Relaxed structures: P6422 TaSi2(0001) on Fm-3m CaO(100)

3 cells of TaSi2(0001) on 5 of CaO(100), with [11-20] along [001]; the film is strained by +0.5% and −3.2% in the plane and +0.7% along its normal. The learned potential PET-MAD placed the film on the substrate, for up to three pairs of terminations. DFT then relaxed up to 6 Å on each side of the interface, with the rest of the substrate held and the rest of the film rigid, and the same atoms of each slab alone.

The strained slab of P6422 TaSi2(0001) alone (36 Si and 18 Ta atoms), relaxed in r2SCAN+rVV10:
54
Lattice="3.3892 3.3892 0 -10.1675 6.7783 0 0 0 24" pbc="T T F"
Si 1.414 1.891 6.404
Si -3.103 3.022 6.404
Si -0.335 3.722 6.405
Si -4.853 4.851 6.405
Si -4.232 7.545 6.405
Si -5.981 9.374 6.404
Ta -1.155 1.112 6.603
Ta -2.284 5.632 6.604
Ta -6.801 6.763 6.604
Si -0.829 2.483 8.681
Si 1.912 3.132 8.681
Si -5.347 3.613 8.681
Si -2.607 4.262 8.681
Ta -0.023 5.067 8.703
Si -7.125 5.393 8.681
Ta -4.542 6.197 8.702
Ta -9.061 7.327 8.703
Si -6.477 8.132 8.681
Si -2.062 2.101 10.88
Ta 0.542 2.808 10.882
Si 3.145 3.515 10.881
Ta -3.977 3.938 10.882
Si -1.374 4.645 10.881
Si -5.892 5.775 10.881
Si -3.191 6.62 10.88
Si -7.71 7.75 10.88
Ta -5.107 8.457 10.882
Ta -1.153 1.113 13.11
Si 1.535 1.897 13.092
Si -2.984 3.026 13.092
Si -0.451 3.719 13.097
Si -4.97 4.849 13.097
Ta -2.283 5.632 13.11
Ta -6.802 6.761 13.11
Si -4.114 7.545 13.092
Si -6.099 9.368 13.097
Si -0.82 2.476 15.273
Si 1.9 3.143 15.271
Si -5.339 3.605 15.273
Si -2.619 4.273 15.271
Ta -0.025 5.069 15.274
Si -7.138 5.403 15.271
Ta -4.544 6.198 15.274
Ta -9.063 7.328 15.274
Si -6.469 8.124 15.273
Ta 0.543 2.811 17.381
Ta -3.976 3.941 17.381
Ta -5.106 8.46 17.381
Si -2.038 2.054 17.488
Si 3.114 3.568 17.489
Si -1.405 4.698 17.489
Si -5.924 5.828 17.489
Si -3.168 6.573 17.488
Si -7.687 7.703 17.488
